Relaxed surfaces of S10Sc2Al8Te8Mg3 (P-3m1)

Miller indices refer to the conventional cell with roughly a = 3.9 Å, c = 56.3 Å. A slab's termination, or an adsorbate's site, needn't be the most stable one. Unless it was free, the lattice is the bulk crystal's, which may come from another functional.

A (0001) slab (8 Al, 3 Mg, 10 S, 2 Sc and 8 Te atoms), relaxed in r2SCAN+rVV10:
31
Lattice="3.9467 0 0 -1.9733 3.4179 0 0 0 68.2359" pbc="T T F"
S 0 2.279 6.505
Sc 1.973 1.139 7.593
S 0 0 9.133
Al 0 0 11.3
Te 0 2.279 12.597
Te 1.973 1.139 16.221
Al 0 0 17.519
S 0 0 19.687
Mg 0 2.279 20.979
S 1.973 1.139 22.271
Al 1.973 1.139 24.439
Te 0 0 25.737
Te 0 2.279 29.36
Al 1.973 1.139 30.658
S 1.973 1.139 32.826
Mg 0 0 34.118
S 0 2.279 35.41
Al 0 2.279 37.578
Te 1.973 1.139 38.876
Te 0 0 42.499
Al 0 2.279 43.797
S 0 2.279 45.965
Mg 1.973 1.139 47.257
S 0 0 48.549
Al 0 0 50.717
Te 0 2.279 52.015
Te 1.973 1.139 55.639
Al 0 0 56.936
S 0 0 59.103
Sc 0 2.279 60.643
S 1.973 1.139 61.731

A (0001) slab (16 Al, 6 Mg, 20 S, 4 Sc and 16 Te atoms), relaxed in r2SCAN+rVV10 with the first 32 atoms held:
62
Lattice="3.9467 0 0 -1.9733 3.4179 0 0 0 124.3563" pbc="T T F"
Mg 0 0 34.118
S 0 2.279 35.375
Al 0 2.279 37.529
Te 1.973 1.139 38.802
Te 0 0 42.125
Al 0 2.279 43.398
S 0 2.279 45.552
Mg 1.973 1.139 46.809
S 0 0 48.067
Al 0 0 50.221
Te 0 2.279 51.494
Te 1.973 1.139 54.813
Al 0 0 56.082
S 0 0 58.235
Sc 0 2.279 59.74
S 1.973 1.139 60.786
S 0 2.279 63.57
Sc 1.973 1.139 64.616
S 0 0 66.121
Al 0 0 68.274
Te 0 2.279 69.543
Te 1.973 1.139 72.863
Al 0 0 74.136
S 0 0 76.29
Mg 0 2.279 77.547
S 1.973 1.139 78.804
Al 1.973 1.139 80.959
Te 0 0 82.231
Te 0 2.279 85.554
Al 1.973 1.139 86.827
S 1.973 1.139 88.981
Mg 0 0 90.238
S 0 2.279 6.476
Sc 1.973 1.139 7.564
S 0 0 9.104
Al 0 0 11.271
Te 0 2.279 12.567
Te 1.973 1.139 16.199
Al 0 0 17.498
S 0 0 19.666
Mg 0 2.279 20.958
S 1.973 1.139 22.251
Al 1.973 1.139 24.418
Te 0 0 25.717
Te 0 2.279 29.348
Al 1.973 1.139 30.647
S 1.973 1.139 32.814
S 0 2.279 91.542
Al 0 2.279 93.71
Te 1.973 1.139 95.008
Te 0 0 98.639
Al 0 2.279 99.938
S 0 2.279 102.106
Mg 1.973 1.139 103.398
S 0 0 104.691
Al 0 0 106.859
Te 0 2.279 108.157
Te 1.973 1.139 111.789
Al 0 0 113.085
S 0 0 115.252
Sc 0 2.279 116.793
S 1.973 1.139 117.881
